Relaxed structures from a DFT study of N on O's site next to interstitial H in HfO2 (P21/c)

They can include metastable forms and reference structures, such as a clean host or a free molecule. Learned potentials proposed many of the starting structures, and made any amorphous part.

A periodic cell (HHf48NO95), relaxed in HSE06:
145
Lattice="-4.2489 10.3633 -5.2169 4.2489 10.3633 5.2169 11.0918 -5.1816 -5.2374" pbc="T T T"
Hf 7.733 5.398 -8.934
O 6.167 6.518 -7.958
O 6.652 3.847 -7.732
O 6.652 9.029 -7.736
O 8.478 0.871 -7.035
O 3.362 6.04 -7.03
O 8.47 6.047 -7.04
O 8.469 11.231 -7.039
Hf 5.086 4.965 -6.757
Hf 5.085 10.147 -6.754
Hf 7.307 2.379 -6.315
Hf 2.191 7.554 -6.311
Hf 7.304 7.559 -6.322
O 9.025 -1.726 -6.046
O 3.917 3.456 -6.034
O 9.028 3.463 -6.038
O -1.205 8.642 -6.027
O 3.92 8.625 -6.047
O 9.024 8.64 -6.043
O 10.845 -3.924 -5.353
O 10.851 1.258 -5.351
O 10.848 11.63 -5.352
O 5.743 1.256 -5.341
O 0.621 6.433 -5.335
O 5.742 6.433 -5.347
O 10.835 6.447 -5.344
O 0.625 11.617 -5.339
O 5.735 11.62 -5.338
O 6.223 3.925 -5.117
O 1.105 9.095 -5.113
O 6.224 9.109 -5.13
O 8.049 1.729 -4.421
O 2.932 6.9 -4.42
O 8.04 6.91 -4.423
O -2.191 12.089 -4.417
O 2.922 12.1 -4.378
O 8.046 12.089 -4.429
Hf 9.765 -2.374 -4.152
Hf 9.771 2.811 -4.154
Hf 4.66 7.978 -4.152
Hf 9.767 13.171 -4.153
Hf 4.658 2.804 -4.14
Hf -0.463 7.985 -4.137
Hf 9.76 7.99 -4.144
Hf -0.467 13.167 -4.136
Hf 4.655 13.171 -4.136
Hf 6.875 0.217 -3.703
Hf 11.981 0.214 -3.715
Hf 1.759 5.389 -3.704
Hf 6.875 5.394 -3.708
Hf 11.977 5.412 -3.699
Hf 1.772 10.568 -3.703
Hf 6.878 10.576 -3.713
Hf 11.984 10.587 -3.709
Hf 6.874 15.761 -3.705
O 8.597 -0.86 -3.431
O 3.483 4.31 -3.424
O 8.596 4.314 -3.426
O -1.639 9.496 -3.417
O 3.515 9.5 -3.449
O 8.598 9.505 -3.432
O 3.482 14.683 -3.422
O 8.594 14.68 -3.434
O 5.309 1.333 -2.729
O 10.416 1.338 -2.737
O 0.194 6.51 -2.725
O 5.306 6.505 -2.731
O 10.408 6.521 -2.727
O 0.161 11.709 -2.735
O 5.302 11.688 -2.723
O 10.418 11.703 -2.735
O 5.306 16.878 -2.727
O 5.789 -1.336 -2.505
O 0.67 3.841 -2.505
O 5.792 3.84 -2.503
O 10.901 3.849 -2.516
O 0.667 9.014 -2.504
O 5.829 9.002 -2.527
O 10.9 9.031 -2.508
O 0.666 14.226 -2.499
O 5.787 14.204 -2.508
O 2.499 0.867 -1.809
O 7.608 0.861 -1.799
O 2.495 6.03 -1.807
O 7.615 6.038 -1.813
O 12.714 6.036 -1.804
O 7.61 11.227 -1.815
O 2.497 16.412 -1.807
N 2.432 11.116 -1.687
Hf 4.222 -0.217 -1.53
Hf -0.895 4.966 -1.528
Hf 4.222 4.961 -1.531
Hf 9.334 4.962 -1.533
Hf 4.291 10.129 -1.534
Hf 9.334 10.149 -1.535
Hf -0.899 10.157 -1.534
Hf -0.905 15.341 -1.524
Hf 4.218 15.328 -1.531
Hf 1.324 2.375 -1.091
Hf 6.436 2.375 -1.085
Hf 11.55 2.378 -1.102
Hf 1.331 7.539 -1.094
Hf 6.451 7.543 -1.094
Hf 11.55 7.56 -1.097
H 1.97 10.392 -1.136
Hf 6.446 12.741 -1.087
Hf 1.293 12.782 -1.076
Hf 1.325 17.924 -1.09
O 3.046 3.453 -0.815
O 8.161 3.451 -0.808
O 13.275 3.453 -0.833
O 3.078 8.598 -0.832
O 8.168 8.634 -0.818
O 3.042 13.814 -0.818
O 4.878 6.43 -0.117
O 9.985 6.435 -0.12
O 4.892 11.613 -0.108
O 0.24 3.928 0.107
O 5.355 3.922 0.108
O 10.47 3.925 0.098
O 0.259 9.122 0.102
O 5.371 9.098 0.102
O 10.47 9.109 0.103
O 0.221 14.312 0.122
O 5.352 14.285 0.101
O 0.239 19.475 0.108
O 2.064 6.907 0.806
O 7.186 6.902 0.798
O 12.289 6.913 0.797
O 7.192 12.084 0.799
O 2.062 17.274 0.803
O 2.019 12.147 0.86
Hf 3.785 7.987 1.075
Hf 8.904 7.987 1.077
Hf 3.776 13.165 1.081
Hf 6.006 5.398 1.518
Hf 6.011 10.58 1.521
O 2.609 4.317 1.801
O 2.618 9.515 1.782
O 7.73 9.494 1.796
O 2.621 14.697 1.795
O 4.437 6.521 2.491
O 4.437 11.697 2.493
O 4.92 9.03 2.712
Hf 3.353 10.15 3.689

A periodic cell (HHf48NO95, charge +2), relaxed in HSE06:
145
Lattice="-4.2489 10.3633 -5.2169 4.2489 10.3633 5.2169 11.0918 -5.1816 -5.2374" pbc="T T T"
Hf 7.617 5.223 -8.949
H 8.276 7.843 -8.614
O 6.2 6.487 -7.906
O 6.654 3.854 -7.71
O 6.657 9.038 -7.74
O 8.719 6.387 -7.367
O 8.476 11.252 -7.057
O 8.485 0.896 -7.048
O 3.367 6.063 -7.037
Hf 5.068 10.161 -6.761
Hf 5.048 4.966 -6.728
Hf 7.294 2.371 -6.299
Hf 2.189 7.571 -6.318
Hf 7.231 7.624 -6.26
O 9.059 -1.73 -6.027
O 3.888 3.47 -5.998
O 8.97 3.585 -6.038
O -1.213 8.645 -6.019
O 3.915 8.646 -6.02
O 8.975 8.693 -6.018
O 10.85 1.252 -5.357
O 10.861 6.418 -5.369
O 5.737 1.251 -5.333
O 5.722 6.44 -5.314
O 0.624 6.454 -5.341
O 0.609 11.642 -5.309
O 5.727 11.605 -5.344
O 10.844 11.604 -5.347
O 6.201 3.92 -5.107
O 1.104 9.117 -5.114
O 6.225 9.084 -5.117
O 8.116 6.768 -4.577
O 8.066 1.711 -4.455
O 8.035 12.048 -4.452
O 2.932 6.891 -4.415
O 2.939 12.085 -4.429
Hf 9.76 2.825 -4.155
Hf -0.469 7.979 -4.156
Hf 9.769 7.978 -4.168
Hf 9.711 13.119 -4.159
Hf 9.768 -2.376 -4.139
Hf 4.639 2.793 -4.125
Hf 4.635 7.969 -4.119
Hf -0.322 13.205 -4.053
Hf 4.66 13.173 -4.139
Hf 6.868 0.214 -3.711
Hf 12.001 0.247 -3.721
Hf 1.759 5.401 -3.709
Hf 6.863 5.378 -3.695
Hf 11.988 5.395 -3.716
Hf 1.799 10.574 -3.709
Hf 6.864 10.566 -3.69
Hf 11.973 10.574 -3.718
Hf 6.877 15.757 -3.713
N -2.26 12.177 -3.451
O 8.592 -0.885 -3.428
O 3.436 4.257 -3.352
O 8.563 4.274 -3.392
O 8.561 9.43 -3.402
O -1.652 9.524 -3.43
O 3.488 9.485 -3.415
O 3.486 14.673 -3.414
O 8.599 14.658 -3.408
O 5.303 1.329 -2.717
O 10.412 1.348 -2.748
O 0.199 6.515 -2.734
O 5.285 6.484 -2.708
O 10.432 6.518 -2.747
O 0.268 11.691 -2.714
O 5.309 11.689 -2.728
O 10.412 11.7 -2.731
O 5.319 16.881 -2.737
O 5.79 -1.326 -2.505
O 5.772 3.843 -2.492
O 0.652 3.856 -2.527
O 10.897 3.859 -2.528
O 0.668 9.023 -2.503
O 5.789 9.011 -2.506
O 10.905 9.033 -2.514
O 0.699 14.216 -2.489
O 5.8 14.205 -2.509
O 7.646 6.102 -1.863
O 7.621 0.881 -1.833
O 2.483 6.003 -1.782
O 12.753 6.067 -1.837
O 2.524 11.22 -1.802
O 7.629 11.246 -1.832
O 2.521 16.422 -1.814
O 2.466 0.874 -1.724
Hf 4.212 -0.203 -1.515
Hf 4.199 4.936 -1.497
Hf -0.917 4.991 -1.532
Hf 9.335 4.972 -1.539
Hf -0.801 10.121 -1.545
Hf 4.232 10.145 -1.52
Hf 9.33 10.134 -1.534
Hf -0.909 15.344 -1.522
Hf 4.24 15.334 -1.538
Hf 1.267 2.442 -1.208
Hf 6.452 2.379 -1.097
Hf 11.527 2.376 -1.117
Hf 1.346 7.542 -1.087
Hf 6.44 7.554 -1.091
Hf 11.563 7.557 -1.107
Hf 1.354 12.729 -1.078
Hf 6.436 12.731 -1.089
Hf 1.331 17.904 -1.096
O 8.153 3.479 -0.803
O 13.243 3.464 -0.823
O 3.059 8.625 -0.818
O 8.147 8.664 -0.784
O 3.051 13.831 -0.814
O 3 3.359 -0.674
O -0.071 1.241 -0.093
O 4.875 6.437 -0.111
O 10.009 6.445 -0.127
O 4.875 11.62 -0.117
O 0.292 3.888 0.124
O 5.379 3.947 0.106
O 10.471 3.921 0.095
O 0.247 9.095 0.093
O 5.36 9.11 0.116
O 10.484 9.101 0.099
O 0.228 14.269 0.11
O 5.356 14.299 0.102
O 0.191 19.414 0.091
O 2.065 6.926 0.799
O 7.201 6.9 0.785
O 12.347 6.865 0.769
O 2.07 12.083 0.796
O 7.177 12.069 0.812
O 2.06 17.269 0.8
Hf 3.799 7.983 1.08
Hf 8.908 8 1.081
Hf 3.774 13.177 1.053
Hf 6.037 5.423 1.522
Hf 6.005 10.566 1.529
O 2.665 4.377 1.784
O 2.617 9.492 1.804
O 7.721 9.499 1.828
O 2.602 14.681 1.804
O 4.456 6.523 2.5
O 4.431 11.71 2.474
O 4.92 9.033 2.722
Hf 3.343 10.129 3.673

A periodic cell (HHf48NO95, charge +3, net moment 1 μB), relaxed in HSE06:
145
Lattice="-4.2489 10.3633 -5.2169 4.2489 10.3633 5.2169 11.0918 -5.1816 -5.2374" pbc="T T T"
Hf 7.617 5.233 -8.994
O 6.318 6.522 -7.93
O 6.611 9.071 -7.758
O 6.684 3.869 -7.722
O 8.476 11.237 -7.059
O 8.476 0.857 -7.036
O 3.407 6.079 -7.042
Hf 5.029 10.194 -6.761
Hf 5.071 4.957 -6.73
Hf 7.311 2.354 -6.306
Hf 2.194 7.568 -6.316
Hf 7.145 7.727 -6.326
O 9.055 3.432 -6.051
N 8.489 6.075 -6.122
O 9.04 -1.728 -6.037
O 3.9 3.466 -6.024
O 3.927 8.643 -6.022
O 8.979 8.626 -6.028
O -1.244 8.697 -5.952
O 10.911 -3.954 -5.356
O 10.858 11.607 -5.355
O 5.728 1.236 -5.341
O 10.861 1.243 -5.343
O 10.94 6.435 -5.336
O 0.608 6.476 -5.324
O 5.778 6.454 -5.288
O 0.606 11.643 -5.306
O 5.721 11.617 -5.342
O 6.202 3.898 -5.125
O 1.102 9.123 -5.111
O 6.209 9.102 -5.089
O 8.331 6.503 -4.822
O 8.044 12.036 -4.453
O 8.044 1.701 -4.442
O 2.932 6.891 -4.425
O 2.933 12.086 -4.431
Hf 9.734 -2.361 -4.17
Hf 9.868 8.018 -4.159
Hf 9.716 13.115 -4.16
Hf 4.619 2.776 -4.143
Hf 9.748 2.795 -4.145
Hf -0.468 8.012 -4.121
Hf 4.617 7.977 -4.107
O -2.279 12.206 -4.108
Hf -0.325 13.2 -4.1
Hf 4.655 13.183 -4.136
H -2.691 13.018 -3.77
Hf 6.843 0.21 -3.718
Hf 11.987 0.249 -3.724
Hf 6.794 5.296 -3.665
Hf 1.753 5.4 -3.709
Hf 12.019 5.402 -3.704
Hf 1.774 10.578 -3.697
Hf 6.857 10.573 -3.684
Hf 12.006 10.597 -3.708
Hf 6.881 15.75 -3.71
O 8.566 -0.874 -3.43
O 8.536 4.243 -3.393
O 3.466 4.286 -3.394
O 8.535 9.354 -3.414
O 3.473 9.495 -3.414
O 3.478 14.664 -3.387
O 8.625 14.672 -3.41
O -1.682 9.642 -3.315
O 10.437 6.534 -2.756
O 5.29 1.341 -2.715
O 10.412 1.345 -2.738
O 0.19 6.512 -2.723
O 5.286 6.489 -2.71
O 0.191 11.697 -2.694
O 5.307 11.696 -2.726
O 10.416 11.699 -2.737
O 5.335 16.878 -2.728
O 5.788 -1.326 -2.503
O 0.677 3.842 -2.502
O 5.789 3.86 -2.504
O 10.885 3.867 -2.52
O 0.684 9.007 -2.511
O 5.773 9.019 -2.498
O 10.911 9.038 -2.533
O 0.688 14.218 -2.501
O 5.805 14.212 -2.509
O 7.702 6.2 -2.006
O 7.602 0.897 -1.833
O 2.491 6.027 -1.806
O 12.741 6.055 -1.83
O 2.506 11.226 -1.808
O 7.637 11.244 -1.848
O 2.536 16.455 -1.82
O 2.482 0.874 -1.735
Hf 9.336 4.978 -1.558
Hf 4.215 -0.21 -1.514
Hf -0.895 4.98 -1.53
Hf 4.186 4.958 -1.51
Hf 4.223 10.145 -1.513
Hf 9.328 10.129 -1.54
Hf -0.912 15.334 -1.535
Hf 4.245 15.342 -1.528
Hf -0.769 10.103 -1.435
Hf 1.299 2.408 -1.145
Hf 6.446 2.384 -1.086
Hf 11.531 2.38 -1.111
Hf 1.347 7.534 -1.088
Hf 6.447 7.563 -1.102
Hf 11.555 7.552 -1.106
Hf 1.379 12.742 -1.086
Hf 6.433 12.73 -1.1
Hf 1.335 17.908 -1.092
O 8.125 3.527 -0.789
O 13.251 3.453 -0.821
O 3.053 8.629 -0.811
O 8.134 8.689 -0.767
O 3.06 13.846 -0.801
O 3.039 3.423 -0.744
O 4.889 6.439 -0.117
O 10.003 6.435 -0.133
O 4.875 11.621 -0.118
O 0.267 3.895 0.126
O 5.376 3.942 0.11
O 10.472 3.916 0.096
O 0.267 9.09 0.12
O 5.361 9.106 0.117
O 10.475 9.091 0.088
O 0.234 14.288 0.109
O 5.372 14.303 0.099
O 0.198 19.431 0.096
O 7.233 6.853 0.737
O 2.091 6.885 0.791
O 12.329 6.871 0.77
O 2.099 12.096 0.809
O 7.179 12.055 0.794
O 2.052 17.319 0.836
Hf 3.805 7.975 1.078
Hf 8.908 7.991 1.077
Hf 3.801 13.175 1.073
Hf 6.041 5.419 1.523
Hf 6.003 10.559 1.533
O 2.585 4.259 1.82
O 2.624 9.483 1.8
O 2.626 14.694 1.798
O 7.705 9.462 1.851
O 4.445 6.496 2.493
O 4.448 11.699 2.488
O 4.922 9.015 2.727
Hf 3.341 10.132 3.672

A periodic cell (HHf48NO95, charge +5, net moment 1 μB), relaxed in HSE06:
145
Lattice="-4.2489 10.3633 -5.2169 4.2489 10.3633 5.2169 11.0918 -5.1816 -5.2374" pbc="T T T"
Hf 7.61 5.188 -8.955
O 6.27 6.433 -7.841
O 6.673 3.835 -7.736
O 6.621 8.997 -7.731
N 8.952 6.935 -7.297
O 8.455 0.88 -7.036
O 3.356 6.044 -7.02
O 8.444 11.051 -6.952
Hf 5.045 10.176 -6.779
Hf 5.008 4.915 -6.746
O 9.133 8.09 -6.627
Hf 7.309 2.387 -6.294
Hf 2.174 7.583 -6.326
Hf 6.991 7.592 -6.222
O 9.084 -1.752 -6.041
O 3.89 3.417 -6.032
O 9.007 3.586 -6.041
O 3.93 8.625 -6.039
O -1.222 8.692 -5.976
O 10.837 1.255 -5.355
O 5.722 11.6 -5.35
O 10.88 11.625 -5.369
O 5.754 1.247 -5.349
O 5.608 6.424 -5.274
O 10.831 6.375 -5.324
O 0.595 6.472 -5.339
O 0.6 11.661 -5.317
O 11.122 9.087 -5.196
O 6.189 3.94 -5.123
O 1.104 9.139 -5.12
O 6.2 9.085 -5.113
O 8.062 6.793 -4.615
O 8.059 1.784 -4.409
O 2.875 6.937 -4.387
O 2.93 12.119 -4.443
O 8.01 12.078 -4.44
Hf 9.789 -2.362 -4.152
Hf 9.845 2.713 -4.184
Hf 9.705 13.102 -4.181
Hf 4.672 13.166 -4.155
Hf 4.619 2.777 -4.142
H 8.993 5.157 -4.121
Hf 9.793 7.904 -4.093
Hf -0.456 7.987 -4.148
Hf 4.552 8.012 -4.088
Hf -0.29 13.242 -4.105
Hf 6.866 0.215 -3.723
Hf 12.036 0.175 -3.722
Hf 1.744 5.394 -3.721
Hf 6.689 5.416 -3.677
Hf 12.023 5.373 -3.698
Hf 1.784 10.608 -3.724
Hf 6.855 10.569 -3.692
Hf 11.957 10.586 -3.728
Hf 6.878 15.757 -3.705
O 8.64 4.446 -3.561
O 8.61 -0.845 -3.47
O 8.576 9.419 -3.544
O 3.519 14.698 -3.457
O 3.454 4.284 -3.383
O 3.474 9.544 -3.419
O -1.667 9.626 -3.355
O -2.233 12.258 -3.372
O 8.62 14.671 -3.437
O 10.4 11.688 -2.754
O 5.301 1.348 -2.727
O 10.462 1.313 -2.746
O 0.191 6.515 -2.729
O 5.229 6.519 -2.691
O 10.413 6.501 -2.728
O 0.258 11.713 -2.714
O 5.295 11.699 -2.729
O 5.322 16.898 -2.735
O 0.634 3.858 -2.558
O 5.796 -1.308 -2.517
O 10.844 3.838 -2.541
O 5.787 3.87 -2.515
O 0.684 9.011 -2.512
O 5.774 9.026 -2.512
O 10.901 9.003 -2.537
O 0.75 14.223 -2.523
O 5.805 14.207 -2.523
O 7.622 6.085 -1.893
O 7.604 0.869 -1.835
O 2.457 5.967 -1.762
O 12.731 6.026 -1.81
O 2.49 11.215 -1.78
O 7.621 11.213 -1.847
O 2.525 16.44 -1.827
O 2.457 0.882 -1.729
Hf -0.925 4.998 -1.558
Hf 9.341 10.146 -1.558
Hf -0.802 15.435 -1.627
Hf 4.213 -0.183 -1.526
Hf 4.177 4.942 -1.493
Hf 9.354 5.002 -1.481
Hf -0.725 10.091 -1.513
Hf 4.223 10.162 -1.511
Hf 4.245 15.343 -1.55
Hf 1.264 2.46 -1.229
Hf 6.455 2.384 -1.12
Hf 11.538 2.352 -1.119
Hf 1.367 7.527 -1.088
Hf 6.445 7.577 -1.092
Hf 11.588 7.567 -1.08
Hf 1.35 12.736 -1.084
Hf 6.416 12.719 -1.103
Hf 1.369 17.93 -1.09
O 13.277 3.396 -0.885
O 8.18 3.467 -0.895
O 3.073 8.599 -0.834
O 8.173 8.654 -0.828
O 3.024 13.847 -0.824
O 3.012 3.349 -0.703
O 4.88 6.436 -0.103
O 10.022 6.439 -0.113
O 4.849 11.629 -0.113
O -0.013 1.27 -0.043
O 0.293 3.916 0.099
O 5.392 3.948 0.083
O 10.486 3.916 0.08
O 0.287 9.075 0.093
O 5.361 9.118 0.109
O 10.494 9.103 0.082
O 5.347 14.304 0.079
O 0.184 19.45 0.088
O 2.033 6.946 0.849
O 7.216 6.919 0.766
O 12.364 6.88 0.793
O 2.016 12.127 0.816
O 7.16 12.069 0.802
O 2.047 17.315 0.835
Hf 3.761 13.181 1.043
Hf 3.803 7.981 1.063
Hf 8.914 8.019 1.075
Hf 6.078 5.429 1.496
Hf 5.998 10.566 1.531
O 2.757 4.451 1.694
O 2.647 9.519 1.785
O 7.716 9.5 1.826
O 2.574 14.695 1.783
O 4.457 6.517 2.506
O 4.407 11.71 2.485
O 4.922 9.021 2.719
Hf 3.357 10.133 3.667

A periodic cell (HHf48NO95, charge -2), relaxed in HSE06:
145
Lattice="-4.2489 10.3633 -5.2169 4.2489 10.3633 5.2169 11.0918 -5.1816 -5.2374" pbc="T T T"
Hf 7.733 5.405 -8.926
O 6.143 6.451 -7.971
N 6.655 9.03 -7.76
O 6.658 3.827 -7.73
O 8.477 0.876 -7.066
O 8.506 11.257 -7.08
O 3.372 6.041 -7.03
O 8.482 6.08 -7.042
Hf 5.098 4.964 -6.757
Hf 5.117 10.113 -6.777
Hf 7.312 2.369 -6.324
Hf 2.195 7.552 -6.312
Hf 7.275 7.606 -6.333
O 9.012 -1.696 -6.026
O 3.907 3.465 -6.017
O 9.017 3.471 -6.043
O -1.215 8.646 -6.012
O 3.888 8.643 -6.02
O 8.817 8.85 -5.823
O 10.868 -3.926 -5.35
O 10.828 1.254 -5.357
O 10.823 6.444 -5.356
O 5.763 11.616 -5.352
O 10.862 11.577 -5.365
O 5.738 1.272 -5.338
O 0.623 6.431 -5.339
O 5.727 6.444 -5.346
O 0.639 11.608 -5.33
O 6.221 3.931 -5.118
O 1.103 9.09 -5.108
O 6.166 9.102 -5.07
O 8.054 1.72 -4.442
O 2.926 6.891 -4.419
O 8.05 6.88 -4.408
O -2.185 12.104 -4.389
O 2.958 12.079 -4.429
O 8.067 12.055 -4.446
Hf 9.77 2.818 -4.15
Hf 4.671 13.169 -4.156
Hf 9.774 13.152 -4.162
Hf 9.807 -2.35 -4.115
Hf 4.652 2.811 -4.136
Hf -0.468 7.982 -4.137
Hf 4.647 7.978 -4.131
Hf 9.729 8.004 -4.135
Hf -0.472 13.179 -4.029
Hf 6.873 0.229 -3.691
Hf 11.941 0.189 -3.704
Hf 1.752 5.389 -3.698
Hf 6.872 5.404 -3.706
Hf 11.981 5.414 -3.719
Hf 1.787 10.565 -3.716
Hf 6.876 10.571 -3.706
Hf 11.967 10.566 -3.738
Hf 6.888 15.761 -3.709
O 3.536 14.71 -3.456
O 8.527 -0.897 -3.429
O 3.473 4.309 -3.41
O 8.587 4.306 -3.417
O -1.644 9.488 -3.41
O 3.486 9.475 -3.402
O 8.586 14.641 -3.419
O 8.554 9.46 -3.325
O 0.275 11.611 -2.75
O 5.283 1.338 -2.725
O 10.398 1.38 -2.738
O 0.186 6.501 -2.733
O 5.307 6.51 -2.727
O 10.421 6.52 -2.728
O 5.317 11.691 -2.738
O 10.413 11.685 -2.744
O 5.327 16.882 -2.733
O 5.773 -1.331 -2.494
O 0.668 3.841 -2.522
O 5.785 3.843 -2.508
O 10.913 3.865 -2.516
O 0.669 9.004 -2.502
O 5.788 9.028 -2.482
O 10.899 9.034 -2.512
O 5.802 14.2 -2.505
O 0.894 14.281 -2.546
H -0.969 13.267 -2.109
O 2.489 0.856 -1.797
O 7.61 0.887 -1.834
O 2.491 6.039 -1.797
O 7.617 6.054 -1.807
O 12.741 6.074 -1.833
O 2.526 11.244 -1.813
O 7.623 11.254 -1.811
O 2.547 16.452 -1.831
Hf -0.93 15.193 -1.606
Hf 4.213 -0.216 -1.514
Hf 4.213 4.944 -1.507
Hf -0.898 4.961 -1.538
Hf 9.341 4.966 -1.534
Hf 4.218 10.148 -1.521
Hf 9.333 10.148 -1.516
Hf -0.897 10.157 -1.533
Hf 4.22 15.325 -1.545
Hf 1.341 2.388 -1.083
Hf 6.433 2.372 -1.088
Hf 11.572 2.353 -1.124
Hf 1.326 7.554 -1.079
Hf 6.441 7.561 -1.087
Hf 11.566 7.562 -1.085
Hf 6.444 12.741 -1.092
Hf 1.283 12.752 -1.127
Hf 1.311 17.892 -1.098
O 3.06 3.432 -0.811
O 8.166 3.46 -0.819
O 13.274 3.472 -0.822
O 3.049 8.638 -0.817
O 8.148 8.662 -0.785
O 3.045 13.826 -0.819
O 4.872 6.444 -0.125
O 9.987 6.443 -0.124
O 4.879 11.622 -0.12
O 0.252 3.928 0.052
O 5.363 3.927 0.094
O 10.481 3.928 0.093
O 0.231 9.126 0.105
O 5.346 9.109 0.122
O 10.461 9.114 0.104
O 0.219 14.245 0.09
O 5.355 14.287 0.102
O 0.24 19.462 0.118
O 7.198 6.925 0.787
O 12.302 6.892 0.791
O 2.018 6.986 0.811
O 2.059 12.085 0.772
O 7.181 12.083 0.806
O 2.071 17.246 0.794
Hf 3.764 7.979 1.092
Hf 8.905 7.995 1.085
Hf 3.775 13.165 1.061
Hf 6.02 5.403 1.496
Hf 6.002 10.575 1.526
O 2.698 4.5 1.637
O 2.619 9.522 1.801
O 7.721 9.496 1.81
O 2.596 14.659 1.794
O 4.469 6.532 2.483
O 4.439 11.702 2.486
O 4.915 9.036 2.731
Hf 3.361 10.156 3.697

A periodic cell (HHf48NO95, charge -1, net moment 1 μB), relaxed in HSE06:
145
Lattice="-4.2489 10.3633 -5.2169 4.2489 10.3633 5.2169 11.0918 -5.1816 -5.2374" pbc="T T T"
Hf 7.735 5.399 -8.929
O 6.168 6.52 -7.958
O 6.652 3.853 -7.726
O 6.651 9.025 -7.748
O 8.482 0.868 -7.034
O 3.363 6.046 -7.029
O 8.472 6.042 -7.038
O 8.466 11.222 -7.03
Hf 5.084 4.965 -6.752
Hf 5.083 10.141 -6.752
Hf 7.304 2.376 -6.315
Hf 2.197 7.56 -6.305
Hf 7.304 7.562 -6.323
O 9.033 8.632 -6.054
O 9.024 -1.726 -6.044
O 3.913 3.463 -6.029
O 9.024 3.458 -6.039
O -1.206 8.644 -6.022
O 3.917 8.629 -6.04
O 10.85 11.631 -5.351
O 10.846 -3.922 -5.349
O 10.838 1.249 -5.344
O 5.743 1.252 -5.343
O 0.623 6.437 -5.334
O 5.749 6.432 -5.349
O 10.838 6.445 -5.346
O 0.625 11.618 -5.338
O 5.734 11.625 -5.345
O 6.233 9.112 -5.164
O 6.223 3.921 -5.116
O 1.105 9.096 -5.108
O 8.043 1.725 -4.419
O 2.937 6.9 -4.414
O 8.048 6.916 -4.429
O -2.189 12.089 -4.413
O 2.922 12.104 -4.376
O 8.056 12.111 -4.44
Hf 9.764 -2.375 -4.154
Hf 9.767 13.174 -4.151
Hf 4.657 2.804 -4.141
Hf 9.766 2.807 -4.147
Hf -0.46 7.984 -4.133
Hf 4.68 7.976 -4.127
Hf 9.764 7.998 -4.148
Hf -0.462 13.168 -4.134
Hf 4.658 13.172 -4.129
Hf 6.868 0.212 -3.703
Hf 11.975 0.208 -3.709
Hf 1.761 5.393 -3.701
Hf 6.88 5.401 -3.707
Hf 11.972 5.412 -3.695
Hf 1.782 10.567 -3.692
Hf 6.876 10.585 -3.725
Hf 11.986 10.584 -3.708
Hf 6.868 15.765 -3.702
O 3.531 9.506 -3.464
O 8.642 9.542 -3.46
O 8.593 -0.863 -3.431
O 3.475 4.303 -3.419
O 8.594 4.311 -3.424
O -1.64 9.493 -3.414
O 3.482 14.687 -3.422
O 8.596 14.687 -3.432
O 5.305 1.328 -2.729
O 10.414 1.336 -2.734
O 0.189 6.503 -2.727
O 5.304 6.465 -2.744
O 10.406 6.525 -2.727
O 0.161 11.706 -2.734
O 5.316 11.711 -2.729
O 10.432 11.713 -2.736
O 5.303 16.883 -2.728
O 5.982 9.034 -2.608
O 5.786 -1.335 -2.503
O 0.673 3.835 -2.506
O 5.789 3.829 -2.503
O 10.894 3.853 -2.507
O 0.664 9.008 -2.502
O 10.913 9.031 -2.505
O 0.67 14.219 -2.5
O 5.788 14.216 -2.502
O 2.498 0.869 -1.808
O 7.606 0.861 -1.799
O 2.491 6.031 -1.802
O 7.602 6.041 -1.817
O 12.711 6.043 -1.801
O 7.628 11.249 -1.828
O 2.497 16.417 -1.807
N 2.448 11.105 -1.69
Hf 4.32 10.051 -1.574
Hf 4.221 -0.218 -1.529
Hf -0.892 4.962 -1.532
Hf 4.222 4.964 -1.53
Hf 9.314 4.971 -1.531
Hf 9.326 10.146 -1.542
Hf -0.897 10.152 -1.529
Hf -0.899 15.339 -1.524
Hf 4.219 15.332 -1.531
Hf 1.327 2.375 -1.09
Hf 6.436 2.374 -1.085
Hf 11.552 2.382 -1.101
Hf 1.325 7.54 -1.074
Hf 6.388 7.575 -1.113
Hf 11.544 7.562 -1.095
H 1.996 10.384 -1.123
Hf 6.438 12.729 -1.091
Hf 1.306 12.762 -1.082
Hf 1.322 17.925 -1.09
O 3.046 3.451 -0.811
O 8.159 3.45 -0.808
O 13.278 3.459 -0.833
O 3.002 8.621 -0.77
O 8.157 8.655 -0.816
O 3.045 13.816 -0.821
O 4.842 6.427 -0.105
O 9.982 6.438 -0.121
O 4.904 11.608 -0.103
O 0.241 3.925 0.104
O 5.356 3.924 0.107
O 10.467 3.93 0.104
O 0.232 9.12 0.118
O 5.379 9.092 0.128
O 10.47 9.105 0.105
O 0.227 14.313 0.119
O 5.352 14.29 0.102
O 0.241 19.478 0.113
O 2.046 6.902 0.829
O 7.173 6.901 0.791
O 12.289 6.913 0.798
O 7.204 12.076 0.794
O 2.064 17.273 0.803
O 2.022 12.141 0.858
Hf 3.77 7.992 1.079
Hf 8.882 7.989 1.064
Hf 3.784 13.155 1.071
Hf 6.005 5.407 1.512
Hf 6.003 10.583 1.512
O 2.611 4.316 1.801
O 2.604 9.514 1.805
O 7.725 9.493 1.803
O 2.624 14.691 1.792
O 4.434 6.519 2.499
O 4.431 11.695 2.497
O 4.912 9.031 2.721
Hf 3.351 10.153 3.693
